Relaxed point defects in Hf4GaC2 (Cmcm)

Each is one defect in a periodic cell, named by the atoms that it adds and removes. Nearby atoms may have rearranged, and its site needn't be the most stable one. Unless it was free, the lattice is the bulk crystal's, which may come from another functional.

One interstitial He atom (C8Ga4HeHf16), relaxed in r2SCAN with the lattice free:
29
Lattice="-1.6863 -5.6095 0.0002 6.7497 11.2172 11.6694 -18.5673 -16.8223 -23.3391" pbc="T T T"
C -15.218 -12.723 -18.263
Hf -15.168 -13.857 -16.29
Hf -13.5 -15.926 -14.626
Ga -13.501 -12.416 -14.618
Hf -11.791 -13.858 -12.966
C -11.81 -9.674 -12.435
C -10.154 -7.114 -10.993
Hf -11.828 -8.581 -10.544
Ga -10.147 -9.877 -8.794
Hf -9.991 -6.399 -8.793
Hf -8.423 -8.522 -7.128
C -6.723 -7.102 -6.596
Hf -8.435 -5.585 -5.876
C -6.752 -4.069 -5.18
Hf -5.081 -2.649 -4.617
Hf -3.373 -4.71 -2.96
Ga -3.374 -1.2 -2.969
Hf -1.704 -2.65 -1.299
C -3.375 -4.07 -0.736
Hf -3.372 0.023 -0.04
C -1.659 -1.493 0.679
Hf -1.673 2.696 1.211
He -0.017 -1.802 2.877
Hf -1.829 -0.756 2.877
Ga 0.016 1.201 2.875
Hf 1.676 2.633 4.627
Hf 1.684 5.638 5.793
C 1.694 1.54 6.518
Hf 5.061 5.637 11.629

One interstitial O atom (C20Ga10Hf40O), relaxed in r2SCAN with the lattice free:
71
Lattice="8.4299 -5.597 0 16.8598 0 0 0 0 11.7293" pbc="T T T"
Hf 6.751 -0.002 0.008
Hf 16.857 -0.002 0.008
Hf 3.374 -0.021 0.076
C 5.066 -1.528 0.7
C 8.437 -1.513 0.704
C 11.804 -1.502 0.731
C 15.171 -1.513 0.704
C 18.542 -1.528 0.7
Hf 6.754 -2.928 1.252
Hf 10.11 -2.917 1.273
Hf 13.498 -2.917 1.273
Hf 16.854 -2.928 1.252
Hf 20.234 -2.941 1.25
Ga 8.437 -4.371 2.929
Ga 11.804 -4.375 2.929
Ga 15.171 -4.371 2.929
Ga 18.535 -4.351 2.929
Ga 21.933 -4.351 2.929
Hf 1.686 -0.892 2.929
Hf 5.061 -0.892 2.929
Hf 8.425 -0.866 2.929
Hf 15.182 -0.866 2.929
Hf 11.804 -0.838 2.929
Hf 6.754 -2.928 4.606
Hf 10.11 -2.917 4.585
Hf 13.498 -2.917 4.585
Hf 16.854 -2.928 4.606
Hf 20.234 -2.941 4.608
C 11.804 -1.502 5.127
C 5.066 -1.528 5.158
C 8.437 -1.513 5.154
C 15.171 -1.513 5.154
C 18.542 -1.528 5.158
Hf 3.374 -0.021 5.782
Hf 6.751 -0.002 5.85
Hf 16.857 -0.002 5.85
Hf 10.116 -0.001 5.867
Hf 13.492 -0.001 5.867
C 10.127 -4.099 6.533
C 13.481 -4.099 6.533
C 6.749 -4.082 6.56
C 16.859 -4.082 6.56
C 20.234 -4.078 6.564
Hf 5.068 -2.67 7.111
Hf 8.443 -2.678 7.108
Hf 11.804 -2.653 7.068
Hf 15.165 -2.678 7.108
Hf 18.54 -2.67 7.111
Hf 10.081 -4.773 8.794
Hf 13.527 -4.773 8.794
Hf 16.86 -4.713 8.794
Hf 20.234 -4.718 8.794
Hf 23.608 -4.713 8.794
O 11.804 -3.744 8.794
Ga 3.374 -1.283 8.794
Ga 6.79 -1.274 8.794
Ga 16.818 -1.274 8.794
Ga 10.076 -1.189 8.794
Ga 13.532 -1.189 8.794
Hf 5.068 -2.67 10.477
Hf 8.443 -2.678 10.479
Hf 11.804 -2.653 10.519
Hf 15.165 -2.678 10.479
Hf 18.54 -2.67 10.477
C 6.749 -4.082 11.028
C 16.859 -4.082 11.028
C 20.234 -4.078 11.023
C 10.127 -4.099 11.054
C 13.481 -4.099 11.054
Hf 10.116 -0.001 11.72
Hf 13.492 -0.001 11.72

One interstitial Be atom (BeC20Ga10Hf40), relaxed in r2SCAN with the lattice free:
71
Lattice="8.4542 -5.5954 -0.0105 16.9084 0 0 0 0.0221 11.688" pbc="T T T"
Hf 8.451 -5.586 -0.011
Hf 11.836 -5.586 0.008
Hf 15.222 -5.586 -0.011
Hf 18.603 -5.584 -0.002
Hf 21.978 -5.584 -0.002
C 5.074 -1.505 0.708
C 8.457 -1.509 0.686
C 11.836 -1.509 0.709
C 15.215 -1.509 0.686
C 18.598 -1.505 0.708
Hf 6.771 -2.916 1.24
Hf 10.148 -2.917 1.246
Hf 13.525 -2.917 1.246
Hf 16.902 -2.916 1.24
Hf 20.29 -2.914 1.269
Ga 18.59 -4.365 2.898
Ga 21.991 -4.365 2.898
Ga 8.472 -4.349 2.915
Ga 11.836 -4.345 2.94
Ga 15.2 -4.349 2.915
Hf 1.695 -0.864 2.926
Hf 5.069 -0.864 2.926
Hf 8.435 -0.869 2.895
Hf 11.836 -0.867 2.927
Hf 15.238 -0.869 2.895
Hf 6.766 -2.924 4.57
Hf 10.146 -2.909 4.6
Hf 13.527 -2.909 4.6
Hf 16.906 -2.924 4.57
Hf 20.29 -2.946 4.583
C 5.067 -1.525 5.138
C 8.427 -1.526 5.128
C 15.245 -1.526 5.128
C 18.605 -1.525 5.138
C 11.836 -1.444 5.27
Hf 18.388 -5.528 5.64
Hf 22.193 -5.528 5.64
Hf 0.038 -0.003 5.83
Hf 6.726 -0.003 5.83
Hf 3.382 -0.048 5.851
C 6.796 -4.075 6.537
C 10.136 -4.097 6.533
C 13.536 -4.097 6.533
C 16.876 -4.075 6.537
C 20.29 -4.21 6.561
Be 11.836 -0.415 6.918
Hf 11.836 -2.812 7.122
Hf 5.073 -2.694 7.081
Hf 8.448 -2.667 7.089
Hf 15.224 -2.667 7.089
Hf 18.599 -2.694 7.081
Ga 3.382 -1.247 8.737
Ga 6.757 -1.235 8.747
Ga 10.179 -1.19 8.731
Ga 13.494 -1.19 8.731
Ga 16.916 -1.235 8.747
Hf 10.137 -4.738 8.776
Hf 13.536 -4.738 8.776
Hf 16.888 -4.706 8.771
Hf 23.693 -4.706 8.771
Hf 20.291 -4.63 8.889
Hf 11.836 -2.651 10.442
Hf 5.086 -2.623 10.447
Hf 8.47 -2.634 10.415
Hf 15.203 -2.634 10.415
Hf 18.587 -2.623 10.447
C 10.149 -4.053 10.982
C 13.524 -4.053 10.982
C 6.775 -4.045 10.977
C 16.898 -4.045 10.977
C 20.291 -4.013 11.029

One interstitial F atom (C20FGa10Hf40), relaxed in r2SCAN with the lattice free:
71
Lattice="8.4305 -5.6015 0 16.861 0 0 0 0 11.7161" pbc="T T T"
Hf 3.374 -0.007 0.046
Hf 6.752 -0.001 0.008
Hf 16.858 -0.001 0.008
C 5.068 -1.528 0.697
C 8.435 -1.512 0.704
C 11.805 -1.505 0.737
C 15.175 -1.512 0.704
C 18.542 -1.528 0.697
Hf 20.235 -2.934 1.247
Hf 6.757 -2.931 1.251
Hf 10.111 -2.924 1.271
Hf 13.498 -2.924 1.271
Hf 16.852 -2.931 1.251
Ga 8.438 -4.378 2.926
Ga 11.805 -4.379 2.926
Ga 15.172 -4.378 2.926
Ga 18.541 -4.354 2.926
Ga 21.93 -4.354 2.926
Hf 1.689 -0.89 2.926
Hf 5.06 -0.89 2.926
Hf 8.43 -0.868 2.926
Hf 15.179 -0.868 2.926
Hf 11.805 -0.843 2.926
Hf 6.757 -2.931 4.6
Hf 10.111 -2.924 4.581
Hf 13.498 -2.924 4.581
Hf 16.852 -2.931 4.6
Hf 20.235 -2.934 4.604
C 8.435 -1.512 5.147
C 11.805 -1.505 5.114
C 15.175 -1.512 5.147
C 5.068 -1.528 5.154
C 18.542 -1.528 5.154
Hf 3.374 -0.007 5.805
Hf 6.752 -0.001 5.843
Hf 16.858 -0.001 5.843
Hf 18.542 -5.6 5.858
Hf 21.928 -5.6 5.858
C 6.746 -4.081 6.551
C 10.138 -4.105 6.552
C 13.471 -4.105 6.552
C 16.863 -4.081 6.551
C 20.235 -4.074 6.556
Hf 11.805 -2.599 7.026
Hf 5.066 -2.669 7.107
Hf 8.46 -2.689 7.1
Hf 15.15 -2.689 7.1
Hf 18.543 -2.669 7.107
Hf 9.991 -4.825 8.784
Hf 13.619 -4.825 8.784
Hf 16.858 -4.711 8.784
Hf 20.235 -4.72 8.784
Hf 23.613 -4.711 8.784
F 11.805 -3.782 8.784
Ga 6.82 -1.3 8.784
Ga 16.789 -1.3 8.784
Ga 3.374 -1.249 8.784
Ga 10.088 -1.196 8.784
Ga 13.521 -1.196 8.784
Hf 5.066 -2.669 10.461
Hf 8.46 -2.689 10.467
Hf 15.15 -2.689 10.467
Hf 18.543 -2.669 10.461
Hf 11.805 -2.599 10.541
C 6.746 -4.081 11.017
C 10.138 -4.105 11.016
C 13.471 -4.105 11.016
C 16.863 -4.081 11.017
C 20.235 -4.074 11.011
Hf 18.542 -5.6 11.709
Hf 21.928 -5.6 11.709

One interstitial N atom (C20Ga10Hf40N), relaxed in r2SCAN with the lattice free:
71
Lattice="8.4365 -5.5924 0 16.873 0 0 0 0 11.7451" pbc="T T T"
Hf 6.758 -0.002 0.013
Hf 16.868 -0.002 0.013
Hf 3.377 -0.028 0.09
C 5.067 -1.523 0.704
C 8.444 -1.511 0.706
C 11.813 -1.499 0.73
C 15.182 -1.511 0.706
C 18.559 -1.523 0.704
Hf 6.755 -2.925 1.255
Hf 10.116 -2.912 1.275
Hf 13.51 -2.912 1.275
Hf 16.872 -2.925 1.255
Hf 20.25 -2.942 1.252
Ga 8.441 -4.362 2.933
Ga 11.813 -4.368 2.933
Ga 15.185 -4.362 2.933
Ga 18.55 -4.348 2.933
Ga 21.949 -4.348 2.933
Hf 1.688 -0.89 2.933
Hf 5.065 -0.89 2.933
Hf 8.429 -0.866 2.933
Hf 15.197 -0.866 2.933
Hf 11.813 -0.842 2.933
Hf 6.755 -2.925 4.611
Hf 10.116 -2.912 4.591
Hf 13.51 -2.912 4.591
Hf 16.872 -2.925 4.611
Hf 20.25 -2.942 4.614
C 11.813 -1.499 5.136
C 5.067 -1.523 5.162
C 8.444 -1.511 5.16
C 15.182 -1.511 5.16
C 18.559 -1.523 5.162
Hf 3.377 -0.028 5.776
Hf 6.758 -0.002 5.853
Hf 10.128 -0.002 5.874
Hf 13.498 -0.002 5.874
Hf 16.868 -0.002 5.853
C 10.116 -4.09 6.523
C 13.51 -4.09 6.523
C 6.753 -4.079 6.567
C 16.873 -4.079 6.567
C 20.25 -4.076 6.572
Hf 5.071 -2.664 7.117
Hf 8.438 -2.67 7.113
Hf 11.813 -2.68 7.094
Hf 15.188 -2.67 7.113
Hf 18.555 -2.664 7.117
Hf 10.097 -4.754 8.805
Hf 13.529 -4.754 8.805
Hf 16.879 -4.709 8.805
Hf 20.25 -4.713 8.805
Hf 23.621 -4.709 8.805
N 11.813 -3.769 8.805
Ga 3.377 -1.301 8.805
Ga 6.79 -1.27 8.805
Ga 16.836 -1.27 8.805
Ga 10.085 -1.193 8.805
Ga 13.541 -1.193 8.805
Hf 5.071 -2.664 10.494
Hf 8.438 -2.67 10.498
Hf 11.813 -2.68 10.517
Hf 15.188 -2.67 10.498
Hf 18.555 -2.664 10.494
C 6.753 -4.079 11.044
C 16.873 -4.079 11.044
C 20.25 -4.076 11.038
C 10.116 -4.09 11.088
C 13.51 -4.09 11.088
Hf 10.128 -0.002 11.737
Hf 13.498 -0.002 11.737

One interstitial S atom (C20Ga10Hf40S), relaxed in r2SCAN with the lattice free:
71
Lattice="8.4264 -5.5942 0.0532 16.8529 0 0 0 -0.1118 11.8163" pbc="T T T"
C 8.433 -1.455 0.671
C 15.183 -1.488 0.727
C 18.536 -1.488 0.727
C 5.004 -1.445 0.698
C 11.863 -1.445 0.698
Hf 6.65 -2.811 1.188
Hf 10.216 -2.811 1.188
Hf 13.515 -2.89 1.282
Hf 16.86 -2.895 1.3
Hf 20.204 -2.89 1.282
Ga 8.433 -4.205 2.273
Ga 11.826 -4.366 2.891
Ga 15.184 -4.408 2.935
Ga 18.535 -4.408 2.935
Ga 21.893 -4.366 2.891
Hf 1.692 -0.877 3.017
Hf 5.055 -0.917 3
Hf 8.433 -0.943 2.951
Hf 11.811 -0.917 3
Hf 15.174 -0.877 3.017
S 8.433 -4.991 4.23
Hf 6.771 -3.084 4.648
Hf 10.095 -3.084 4.648
Hf 13.495 -3.024 4.675
Hf 16.86 -3.044 4.695
Hf 20.224 -3.023 4.675
C 8.433 -1.661 5.191
C 5.066 -1.627 5.214
C 11.8 -1.627 5.214
C 15.16 -1.666 5.284
C 18.559 -1.666 5.284
Hf 6.749 -0.125 5.896
Hf 10.117 -0.125 5.896
Hf 3.402 -0.12 5.981
Hf 13.464 -0.12 5.981
Hf 16.86 -0.244 6.328
C 6.736 -4.183 6.708
C 10.131 -4.183 6.708
C 13.489 -4.191 6.65
C 16.86 -4.206 6.663
C 20.23 -4.191 6.65
Hf 5.069 -2.77 7.183
Hf 8.433 -2.752 7.213
Hf 11.798 -2.77 7.183
Hf 15.169 -2.814 7.224
Hf 18.55 -2.814 7.224
Hf 10.135 -4.794 8.929
Hf 13.489 -4.819 8.903
Hf 16.86 -4.834 8.908
Hf 20.23 -4.819 8.903
Hf 23.584 -4.794 8.929
Ga 3.373 -1.332 8.863
Ga 6.736 -1.336 8.872
Ga 10.131 -1.336 8.872
Ga 13.494 -1.332 8.863
Ga 16.86 -1.343 8.947
Hf 15.179 -2.767 10.592
Hf 18.541 -2.767 10.592
Hf 5.027 -2.745 10.551
Hf 8.433 -2.74 10.56
Hf 11.84 -2.745 10.551
C 13.494 -4.166 11.136
C 16.86 -4.171 11.149
C 20.225 -4.166 11.136
C 6.737 -4.149 11.113
C 10.129 -4.149 11.113
Hf 0.007 -0.113 11.723
Hf 11.798 -5.664 11.864
Hf 15.166 -5.661 11.863
Hf 18.553 -5.661 11.863
Hf 21.922 -5.664 11.864

One interstitial B atom (BC20Ga10Hf40), relaxed in r2SCAN with the lattice free:
71
Lattice="8.413 -5.6359 0 16.826 0 0 0 0 11.6689" pbc="T T T"
Hf 18.51 -5.622 0.021
Hf 3.372 0.001 0.038
Hf 6.745 -0.009 0.019
Hf 13.45 -0.009 0.019
Hf 16.822 0.001 0.038
C 18.51 -1.554 0.736
C 5.066 -1.54 0.734
C 8.429 -1.516 0.721
C 11.765 -1.516 0.721
C 15.128 -1.54 0.734
Hf 10.097 -2.951 1.292
Hf 6.762 -2.946 1.275
Hf 13.432 -2.946 1.275
Hf 16.815 -2.942 1.286
Hf 20.205 -2.942 1.286
Ga 8.414 -4.422 2.943
Ga 11.78 -4.422 2.943
Ga 15.126 -4.397 2.943
Ga 18.51 -4.396 2.943
Ga 21.894 -4.397 2.943
Hf 1.684 -0.889 2.943
Hf 5.059 -0.883 2.943
Hf 8.418 -0.864 2.943
Hf 11.776 -0.864 2.943
Hf 15.135 -0.883 2.943
Hf 10.097 -2.951 4.594
Hf 6.762 -2.946 4.61
Hf 13.432 -2.946 4.61
Hf 16.815 -2.942 4.599
Hf 20.205 -2.942 4.599
C 18.51 -1.554 5.149
C 5.066 -1.54 5.152
C 8.429 -1.516 5.164
C 11.765 -1.516 5.164
C 15.128 -1.54 5.152
Hf 3.372 0.001 5.847
Hf 16.822 0.001 5.847
Hf 18.51 -5.622 5.864
Hf 6.745 -0.009 5.866
Hf 13.45 -0.009 5.866
C 10.097 -4.193 6.492
C 16.819 -4.076 6.543
C 20.201 -4.076 6.543
C 6.741 -4.14 6.556
C 13.453 -4.14 6.556
Hf 5.095 -2.698 7.093
Hf 8.45 -2.712 7.124
Hf 11.744 -2.712 7.124
Hf 15.099 -2.698 7.093
Hf 18.51 -2.666 7.1
Hf 10.097 -5.01 8.777
Hf 13.494 -4.801 8.777
Hf 23.527 -4.801 8.777
Hf 16.767 -4.647 8.777
Hf 20.253 -4.647 8.777
B 10.097 -2.864 8.777
Ga 3.458 -1.326 8.777
Ga 16.736 -1.326 8.777
Ga 6.778 -1.224 8.777
Ga 13.416 -1.224 8.777
Ga 10.097 -0.933 8.777
Hf 8.45 -2.712 10.431
Hf 11.744 -2.712 10.431
Hf 5.095 -2.698 10.461
Hf 15.099 -2.698 10.461
Hf 18.51 -2.666 10.454
C 6.741 -4.14 10.998
C 13.453 -4.14 10.998
C 16.819 -4.076 11.012
C 20.201 -4.076 11.012
C 10.097 -4.193 11.062
